Relaxed structures: Cmcm Pd3Te2(010) on P6/mmm ThIr5(10-10)

3 cells of Pd3Te2(010) on 4 of ThIr5(10-10), with [101] along [0001]; the film is strained by +2.9% and −4.0% in the plane and +0.9% along its normal. The learned potential PET-MAD placed the film on the substrate, for up to three pairs of terminations. DFT then relaxed up to 6 Å on each side of the interface, with the rest of the substrate held and the rest of the film rigid, and the same atoms of each slab alone.

The interface (60 Ir, 36 Pd, 24 Te and 12 Th atoms), relaxed in r2SCAN+rVV10:
132
Lattice="-8.6655 0 0 -4.3327 -10.5621 0 0 0 38.4" pbc="T T F"
Ir -8.665 -5.293 6.905
Ir -4.333 -5.293 6.905
Ir -8.665 -0.012 6.905
Ir -4.333 -0.012 6.905
Ir -10.831 -9.318 7.387
Ir -6.498 -9.318 7.387
Ir -10.831 -6.543 7.385
Ir -6.498 -6.543 7.385
Ir -6.498 -4.037 7.387
Ir -2.165 -4.037 7.387
Ir -6.498 -1.262 7.385
Ir -2.165 -1.262 7.385
Ir -8.666 -7.933 7.553
Ir -4.333 -7.933 7.553
Ir -8.666 -2.652 7.553
Ir -4.333 -2.652 7.553
Ir -10.832 -7.924 9.537
Ir -6.499 -7.924 9.537
Ir -6.499 -2.642 9.537
Ir -2.166 -2.642 9.537
Th -8.685 -5.288 9.704
Th -4.352 -5.288 9.704
Th -4.352 -0.007 9.704
Th -0.019 -0.007 9.704
Ir -8.663 -7.925 11.053
Ir -4.33 -7.925 11.053
Ir -8.663 -2.644 11.053
Ir -4.33 -2.644 11.053
Ir -10.832 -9.242 11.848
Ir -6.499 -9.242 11.848
Ir -10.832 -6.601 11.848
Ir -6.499 -6.601 11.848
Ir -6.499 -3.961 11.848
Ir -2.166 -3.961 11.848
Ir -6.499 -1.32 11.848
Ir -2.166 -1.32 11.848
Ir -8.665 -5.281 12.611
Ir -4.333 -5.281 12.611
Ir -4.333 0 12.611
Ir 0 0 12.611
Th -4.343 -7.883 14.048
Th -4.337 -2.659 14.043
Th -8.663 -2.626 14.046
Th -8.662 -7.872 14.073
Ir -6.609 -10.542 14.163
Ir -10.82 -5.306 14.167
Ir -6.512 -5.278 14.19
Ir -6.366 -0.009 14.181
Ir -4.324 -10.525 15.374
Ir -4.344 -5.427 15.676
Ir -8.658 -5.041 15.7
Ir -8.654 -10.51 15.911
Ir -6.365 -9.153 16.39
Ir -10.959 -9.131 16.371
Ir -2.279 -3.879 16.358
Ir -6.385 -3.878 16.462
Ir -6.635 -1.253 16.509
Ir -1.991 -1.276 16.452
Ir -10.717 -6.519 16.571
Ir -6.623 -6.519 16.629
Ir -4.316 -2.315 17.047
Ir -8.664 -8.1 17.136
Ir -4.352 -7.641 17.295
Ir -8.647 -2.789 17.357
Th -4.27 -10.378 18.366
Th -8.714 -5.366 18.584
Th -4.343 -4.978 18.553
Ir -2.293 -2.669 18.666
Th -8.952 -10.503 18.815
Ir -6.594 -8.122 18.796
Ir -10.823 -8.023 18.75
Ir -6.295 -2.576 18.822
Pd -8.704 -2.345 20.053
Pd -2.092 -0.312 20.129
Pd -8.821 -7.649 20.565
Pd -6.468 -6.123 20.636
Pd -4.057 -2.263 20.618
Pd -2.036 -4.376 20.8
Te -11.077 -8.975 21.186
Te -6.61 -8.741 21.463
Te -6.463 -2.334 21.483
Te -4.143 -5.678 21.797
Te -8.614 -5.421 22.061
Te -1.725 -2.039 22.061
Pd -8.231 -0.4 22.257
Pd -5.323 -0.172 22.769
Pd -4.476 -8.146 22.89
Pd -10.647 -6.894 22.947
Pd -6.309 -4.541 23.025
Pd -3.743 -3.435 23.166
Pd -7.13 -9.324 24.542
Pd -8.525 -5.997 24.649
Pd -1.294 -2.329 24.664
Te -4.583 -10.208 24.843
Te -9.685 -8.661 24.831
Te -3.894 -1.273 24.887
Te -5.972 -6.821 24.962
Te -2.372 -4.939 25.091
Te -7.424 -3.216 25.108
Pd -6.447 -0.608 25.411
Pd -3.417 -7.556 25.471
Pd -4.935 -4.234 25.528
Pd -8.463 -9.978 27.072
Pd -5.794 -8.733 27.072
Pd -9.908 -6.457 27.072
Pd -7.238 -5.213 27.072
Pd -2.686 -2.937 27.072
Pd -8.682 -1.692 27.072
Te -3.517 -7.602 28.111
Te -4.961 -4.081 28.111
Te -6.406 -0.56 28.111
Te -7.854 -7.602 28.291
Te -9.298 -4.081 28.291
Te -2.077 -0.56 28.291
Pd -4.191 -9.969 29.353
Pd -10.076 -8.763 29.356
Pd -5.635 -6.449 29.353
Pd -2.855 -5.242 29.356
Pd -7.08 -2.928 29.353
Pd -4.299 -1.721 29.356
Pd -7.844 -7.632 30.896
Pd -9.288 -4.112 30.896
Pd -2.067 -0.591 30.896
Te -8.938 -10.321 31.471
Te -5.305 -8.426 31.475
Te -10.382 -6.801 31.471
Te -6.75 -4.905 31.475
Te -3.161 -3.28 31.471
Te -8.194 -1.384 31.475
Pd -11.458 -9.383 31.631
Pd -4.237 -5.862 31.631
Pd -5.681 -2.341 31.631

The strained slab of Cmcm Pd3Te2(010) alone (36 Pd and 24 Te atoms), relaxed in r2SCAN+rVV10:
60
Lattice="-8.6655 0 0 -4.3327 -10.5621 0 0 0 24" pbc="T T F"
Pd -5.08 -10.439 6.719
Pd -9.194 -8.059 6.715
Pd -6.529 -6.91 6.723
Pd -1.974 -4.534 6.715
Pd -7.97 -3.398 6.72
Pd -3.414 -1.024 6.718
Te -11.47 -9.248 7.188
Te -4.25 -5.726 7.185
Te -5.693 -2.208 7.185
Te -7.138 -9.249 7.617
Te -8.589 -5.728 7.625
Te -1.358 -2.207 7.628
Pd -9.483 -10.366 8.642
Pd -4.798 -8.137 8.645
Pd -10.939 -6.852 8.642
Pd -6.238 -4.615 8.647
Pd -3.714 -3.327 8.644
Pd -7.674 -1.089 8.646
Pd -7.138 -9.252 10.265
Pd -8.582 -5.727 10.27
Pd -1.362 -2.212 10.272
Te -4.59 -10.125 10.646
Te -9.687 -8.376 10.643
Te -6.036 -6.605 10.644
Te -2.468 -4.86 10.643
Te -7.478 -3.081 10.645
Te -3.91 -1.336 10.642
Pd -3.53 -7.495 11.145
Pd -4.973 -3.972 11.145
Pd -6.414 -0.448 11.145
Pd -8.475 -9.87 12.749
Pd -5.806 -8.625 12.748
Pd -9.92 -6.349 12.749
Pd -7.25 -5.105 12.748
Pd -2.698 -2.829 12.749
Pd -8.694 -1.584 12.748
Te -3.529 -7.494 13.788
Te -4.973 -3.973 13.788
Te -6.417 -0.452 13.788
Te -7.866 -7.494 13.967
Te -9.31 -3.973 13.967
Te -2.089 -0.452 13.967
Pd -4.203 -9.861 15.029
Pd -10.088 -8.655 15.032
Pd -5.647 -6.341 15.029
Pd -2.867 -5.134 15.032
Pd -7.091 -2.82 15.029
Pd -4.311 -1.613 15.032
Pd -7.856 -7.524 16.573
Pd -9.3 -4.003 16.573
Pd -2.079 -0.483 16.573
Te -8.95 -10.213 17.147
Te -10.394 -6.693 17.147
Te -3.173 -3.172 17.147
Te -5.317 -8.318 17.151
Te -6.761 -4.797 17.151
Te -8.206 -1.276 17.151
Pd -11.47 -9.275 17.307
Pd -4.249 -5.754 17.307
Pd -5.693 -2.233 17.307

The interface (60 Ir, 36 Pd, 24 Te and 12 Th atoms), relaxed in r2SCAN+rVV10:
132
Lattice="-8.6655 0 0 -4.3327 -10.5621 0 0 0 38.4" pbc="T T F"
Ir -8.665 -5.293 6.93
Ir -4.333 -5.293 6.93
Ir -8.665 -0.012 6.93
Ir -4.333 -0.012 6.93
Ir -10.831 -9.318 7.413
Ir -6.498 -9.318 7.413
Ir -10.831 -6.543 7.41
Ir -6.498 -6.543 7.41
Ir -6.498 -4.037 7.413
Ir -2.165 -4.037 7.413
Ir -6.498 -1.262 7.41
Ir -2.165 -1.262 7.41
Ir -8.666 -7.933 7.578
Ir -4.333 -7.933 7.578
Ir -8.666 -2.652 7.578
Ir -4.333 -2.652 7.578
Ir -10.832 -7.924 9.562
Ir -6.499 -7.924 9.562
Ir -6.499 -2.642 9.562
Ir -2.166 -2.642 9.562
Th -8.685 -5.288 9.73
Th -4.352 -5.288 9.73
Th -4.352 -0.007 9.73
Th -0.019 -0.007 9.73
Ir -8.663 -7.925 11.078
Ir -4.33 -7.925 11.078
Ir -8.663 -2.644 11.078
Ir -4.33 -2.644 11.078
Ir -10.832 -9.242 11.874
Ir -6.499 -9.242 11.874
Ir -10.832 -6.601 11.874
Ir -6.499 -6.601 11.874
Ir -6.499 -3.961 11.874
Ir -2.166 -3.961 11.874
Ir -6.499 -1.32 11.874
Ir -2.166 -1.32 11.874
Ir -8.665 -5.281 12.636
Ir -4.333 -5.281 12.636
Ir -4.333 0 12.636
Ir 0 0 12.636
Th -4.339 -7.925 14.102
Th -4.338 -2.653 14.119
Th -8.67 -2.617 14.106
Ir -10.775 -10.551 14.164
Ir -6.548 -10.488 14.189
Th -8.661 -7.932 14.204
Ir -10.762 -5.361 14.185
Ir -6.565 -5.31 14.198
Ir -4.329 -10.509 15.524
Ir -4.34 -5.326 15.505
Ir -4.321 -0.16 15.745
Ir -8.66 -5.097 15.778
Ir -10.791 -9.223 16.433
Ir -2.319 -3.923 16.437
Ir -6.516 -9.238 16.543
Ir -10.796 -6.589 16.519
Ir -6.503 -6.582 16.532
Ir -6.59 -1.332 16.451
Ir -2.037 -1.313 16.528
Ir -6.367 -3.948 16.557
Ir -4.324 -7.909 17.221
Ir -8.67 -2.849 17.242
Ir -8.638 -7.888 17.32
Ir -4.317 -2.428 17.325
Th -4.346 -5.234 18.431
Th -8.586 -0.042 18.386
Th -8.574 -10.364 18.633
Th -8.743 -5.398 18.666
Ir -10.865 -8.009 18.77
Ir -2.126 -2.718 18.772
Ir -6.543 -2.54 18.784
Ir -6.42 -7.89 18.897
Pd -11.17 -10.458 20.725
Pd -4.152 -7.373 20.652
Te -5.668 -9.579 21.041
Te -6.439 -6.039 20.994
Te -2.518 -4.204 20.973
Pd -5.301 -3.584 21.011
Te -7.89 -2.45 21.014
Te -10.331 -7.905 21.246
Pd -1.811 -1.63 21.34
Te -4.453 -1.143 21.503
Pd -7.812 -8.318 21.692
Pd -8.981 -5.58 21.773
Pd -5.438 -7.686 23.233
Pd -8.288 -0.626 23.183
Pd -9.935 -10.004 23.283
Pd -2.804 -6.397 23.33
Pd -7.044 -3.971 23.266
Pd -4.221 -2.974 23.521
Te -1.886 -1.777 24.215
Te -7.722 -8.824 24.344
Te -9.164 -5.311 24.419
Te -12.067 -8.837 24.483
Te -4.939 -5.327 24.487
Te -6.334 -1.773 24.576
Pd -5.642 -10.047 25.515
Pd -3.974 -0.672 25.538
Pd -9.812 -7.713 25.567
Pd -7.136 -6.547 25.602
Pd -2.619 -4.203 25.561
Pd -8.606 -2.942 25.59
Pd -12.081 -8.878 27.168
Pd -4.86 -5.357 27.168
Pd -6.304 -1.837 27.168
Te -9.573 -9.762 27.649
Te -5.923 -7.995 27.647
Te -11.018 -6.241 27.649
Te -7.368 -4.475 27.647
Te -3.796 -2.72 27.649
Te -8.812 -0.954 27.647
Pd -8.472 -7.119 28.043
Pd -9.916 -3.598 28.043
Pd -2.695 -0.077 28.043
Pd -4.677 -9.53 29.657
Pd -10.83 -8.229 29.659
Pd -6.122 -6.01 29.657
Pd -3.609 -4.709 29.659
Pd -7.566 -2.489 29.657
Pd -5.053 -1.188 29.659
Te -8.473 -7.114 30.698
Te -9.917 -3.593 30.698
Te -2.696 -0.072 30.698
Te -4.136 -7.111 31.141
Te -5.581 -3.591 31.141
Te -7.025 -0.07 31.141
Pd -9.085 -9.442 31.609
Pd -6.409 -8.305 31.602
Pd -10.529 -5.922 31.609
Pd -7.853 -4.785 31.602
Pd -3.308 -2.401 31.609
Pd -0.632 -1.264 31.602

The strained slab of Cmcm Pd3Te2(010) alone (36 Pd and 24 Te atoms), relaxed in r2SCAN+rVV10:
60
Lattice="-8.6655 0 0 -4.3327 -10.5621 0 0 0 25.6" pbc="T T F"
Te -9.819 -8.147 6.884
Te -7.91 -2.112 7.687
Pd -11.201 -10.174 7.851
Te -5.186 -9.342 8.082
Pd -3.337 -7.449 8.092
Pd -5.664 -3.537 8.135
Te -6.882 -5.989 8.208
Te -3.22 -4.659 8.217
Te -4.479 -0.887 8.188
Pd -7.936 -8.766 8.649
Pd -9.47 -6.152 8.658
Pd -1.59 -2.652 8.834
Pd -7.855 -3.95 9.764
Pd -8.467 -0.581 9.925
Pd -5.551 -7.502 10.025
Pd -4.089 -2.69 10.216
Pd -9.99 -10.186 10.35
Pd -3.016 -6.243 10.484
Te -7.773 -8.958 11.259
Te -12.206 -8.873 11.343
Te -9.31 -5.494 11.283
Te -1.849 -1.841 11.281
Te -6.474 -1.98 11.36
Te -5.197 -5.215 11.473
Pd -5.712 -10.092 12.481
Pd -9.924 -7.899 12.451
Pd -7.262 -6.689 12.518
Pd -2.76 -4.207 12.479
Pd -8.658 -3.195 12.526
Pd -4.07 -0.824 12.485
Pd -12.173 -8.988 14.081
Pd -4.952 -5.467 14.081
Pd -6.396 -1.947 14.081
Te -9.665 -9.872 14.562
Te -6.015 -8.105 14.559
Te -11.109 -6.351 14.562
Te -7.459 -4.585 14.559
Te -3.888 -2.83 14.562
Te -8.904 -1.064 14.559
Pd -8.564 -7.228 14.956
Pd -10.008 -3.708 14.956
Pd -2.787 -0.187 14.956
Pd -4.769 -9.64 16.57
Pd -10.922 -8.339 16.572
Pd -6.213 -6.12 16.57
Pd -3.7 -4.819 16.572
Pd -7.657 -2.599 16.57
Pd -5.145 -1.298 16.572
Te -8.564 -7.223 17.611
Te -10.008 -3.703 17.611
Te -2.787 -0.182 17.611
Te -4.228 -7.221 18.054
Te -5.672 -3.7 18.054
Te -7.117 -0.18 18.054
Pd -9.177 -9.552 18.522
Pd -6.501 -8.415 18.515
Pd -10.621 -6.031 18.522
Pd -7.945 -4.894 18.515
Pd -3.4 -2.511 18.522
Pd -0.724 -1.374 18.515

The interface (60 Ir, 36 Pd, 24 Te and 12 Th atoms), relaxed in r2SCAN+rVV10:
132
Lattice="-8.6655 0 0 -4.3327 -10.5621 0 0 0 40.32" pbc="T T F"
Ir -8.665 -5.293 7.264
Ir -4.333 -5.293 7.264
Ir -8.665 -0.012 7.264
Ir -4.333 -0.012 7.264
Ir -10.831 -9.318 7.746
Ir -6.498 -9.318 7.746
Ir -10.831 -6.543 7.744
Ir -6.498 -6.543 7.744
Ir -6.498 -4.037 7.746
Ir -2.165 -4.037 7.746
Ir -6.498 -1.262 7.744
Ir -2.165 -1.262 7.744
Ir -8.666 -7.933 7.911
Ir -4.333 -7.933 7.911
Ir -8.666 -2.652 7.911
Ir -4.333 -2.652 7.911
Ir -10.832 -7.924 9.896
Ir -6.499 -7.924 9.896
Ir -6.499 -2.642 9.896
Ir -2.166 -2.642 9.896
Th -8.685 -5.288 10.063
Th -4.352 -5.288 10.063
Th -4.352 -0.007 10.063
Th -0.019 -0.007 10.063
Ir -8.663 -7.925 11.411
Ir -4.33 -7.925 11.411
Ir -8.663 -2.644 11.411
Ir -4.33 -2.644 11.411
Ir -10.832 -9.242 12.207
Ir -6.499 -9.242 12.207
Ir -10.832 -6.601 12.207
Ir -6.499 -6.601 12.207
Ir -6.499 -3.961 12.207
Ir -2.166 -3.961 12.207
Ir -6.499 -1.32 12.207
Ir -2.166 -1.32 12.207
Ir -8.665 -5.281 12.97
Ir -4.333 -5.281 12.97
Ir -4.333 0 12.97
Ir 0 0 12.97
Th -4.329 -7.912 14.364
Th -4.328 -2.667 14.406
Th -8.65 -2.624 14.42
Ir -10.742 -10.528 14.507
Th -8.655 -7.885 14.498
Ir -10.809 -5.295 14.533
Ir -6.512 -5.258 14.549
Ir -2.267 -0.019 14.523
Ir -4.338 -10.52 15.787
Ir -4.342 -5.442 16.036
Ir -8.655 -5.017 16.123
Ir -4.334 -0.131 16.19
Ir -10.841 -9.209 16.742
Ir -6.646 -1.36 16.741
Ir -6.472 -9.22 16.756
Ir -10.686 -6.586 16.836
Ir -2.296 -3.952 16.845
Ir -1.982 -1.341 16.84
Ir -6.701 -6.608 16.854
Ir -6.359 -3.978 16.968
Ir -4.359 -7.755 17.387
Ir -4.317 -2.378 17.484
Ir -8.695 -8.053 17.798
Ir -8.651 -2.896 17.752
Th -8.537 -0.001 18.668
Th -4.297 -5.205 18.889
Ir -11.026 -7.935 19.079
Ir -6.376 -7.941 19.1
Th -8.827 -5.471 19.106
Ir -2.225 -2.646 19.143
Ir -6.308 -2.387 19.161
Th -3.644 -0.033 19.15
Pd -8.86 -8.16 20.631
Pd -8.717 -2.627 20.652
Te -4.384 -7.968 20.839
Te -6.168 -0.217 20.878
Pd -3.928 -3.247 21.126
Pd -11.073 -6.009 21.197
Te -6.43 -3.947 21.227
Pd -6.823 -6.514 21.319
Pd -2.33 -1.117 21.416
Pd -8.62 -0.057 21.701
Pd -7.145 -9.013 22.762
Te -9.591 -7.714 23.118
Pd -8.835 -5.188 23.07
Te -2.763 -4.351 23.281
Te -8.35 -2.489 23.42
Te -3.969 -0.803 23.524
Pd -3.565 -6.85 23.847
Pd -5.516 -3.205 23.8
Te -4.641 -9.373 23.938
Te -6.195 -6.047 23.853
Pd -6.608 -0.411 23.887
Pd -8.905 -9.316 25.307
Pd -6.337 -8.139 25.541
Pd -2.952 -2.197 25.536
Pd -10.2 -5.745 25.571
Pd -7.565 -4.5 25.565
Pd -9.008 -1.005 25.606
Te -11.066 -10.405 26.546
Te -3.845 -6.884 26.546
Te -5.289 -3.363 26.546
Te -6.732 -10.409 26.807
Te -8.176 -6.888 26.807
Te -9.62 -3.367 26.807
Pd -4.469 -9.232 27.787
Pd -10.445 -8.058 27.79
Pd -5.913 -5.712 27.787
Pd -3.224 -4.538 27.79
Pd -7.357 -2.191 27.787
Pd -4.668 -1.017 27.79
Pd -6.734 -10.404 29.38
Pd -8.178 -6.883 29.38
Pd -9.622 -3.362 29.38
Te -9.322 -9.596 30.04
Te -5.588 -7.709 30.035
Te -10.766 -6.075 30.04
Te -7.032 -4.188 30.035
Te -3.545 -2.554 30.04
Te -8.476 -0.667 30.035
Pd -11.789 -8.65 30.28
Pd -4.567 -5.13 30.28
Pd -6.012 -1.609 30.28
Pd -5.498 -9.782 31.808
Pd -9.401 -7.519 31.811
Pd -6.943 -6.261 31.808
Pd -2.18 -3.998 31.811
Pd -8.387 -2.74 31.808
Pd -3.624 -0.477 31.811
Te -7.449 -8.651 33.214
Te -8.894 -5.13 33.214
Te -1.672 -1.61 33.214

The strained slab of Cmcm Pd3Te2(010) alone (36 Pd and 24 Te atoms), relaxed in r2SCAN+rVV10:
60
Lattice="-8.6655 0 0 -4.3327 -10.5621 0 0 0 26.88" pbc="T T F"
Te -11.792 -8.546 6.941
Te -4.571 -5.026 6.941
Te -6.015 -1.505 6.941
Pd -9.811 -9.699 8.284
Pd -5.108 -7.393 8.283
Pd -2.59 -6.178 8.284
Pd -6.552 -3.873 8.283
Pd -4.035 -2.658 8.284
Pd -7.997 -0.352 8.283
Pd -7.461 -8.548 9.806
Pd -8.905 -5.027 9.806
Pd -1.684 -1.506 9.806
Te -4.995 -9.489 10.103
Te -9.925 -7.605 10.104
Te -6.44 -5.969 10.103
Te -2.704 -4.084 10.104
Te -7.884 -2.448 10.103
Te -4.148 -0.563 10.104
Pd -11.071 -10.308 10.73
Pd -3.85 -6.788 10.73
Pd -5.294 -3.267 10.73
Pd -8.792 -9.12 12.361
Pd -6.131 -7.966 12.359
Pd -10.236 -5.6 12.361
Pd -7.575 -4.446 12.359
Pd -3.015 -2.079 12.361
Pd -9.02 -0.925 12.359
Te -11.073 -10.3 13.31
Te -3.852 -6.78 13.31
Te -5.296 -3.259 13.31
Te -6.739 -10.304 13.571
Te -8.184 -6.784 13.571
Te -9.628 -3.263 13.571
Pd -4.476 -9.128 14.551
Pd -10.452 -7.954 14.554
Pd -5.92 -5.607 14.551
Pd -3.231 -4.433 14.554
Pd -7.364 -2.087 14.551
Pd -4.675 -0.913 14.554
Pd -6.741 -10.299 16.143
Pd -8.185 -6.779 16.143
Pd -9.629 -3.258 16.143
Te -9.329 -9.491 16.803
Te -5.595 -7.604 16.798
Te -10.774 -5.971 16.803
Te -7.039 -4.084 16.798
Te -3.552 -2.45 16.803
Te -8.484 -0.563 16.798
Pd -11.796 -8.546 17.043
Pd -4.575 -5.025 17.043
Pd -6.019 -1.505 17.043
Pd -5.506 -9.677 18.572
Pd -9.408 -7.414 18.575
Pd -6.95 -6.157 18.572
Pd -2.187 -3.894 18.575
Pd -8.394 -2.636 18.572
Pd -3.631 -0.373 18.575
Te -7.457 -8.547 19.977
Te -8.901 -5.026 19.977
Te -1.68 -1.505 19.977
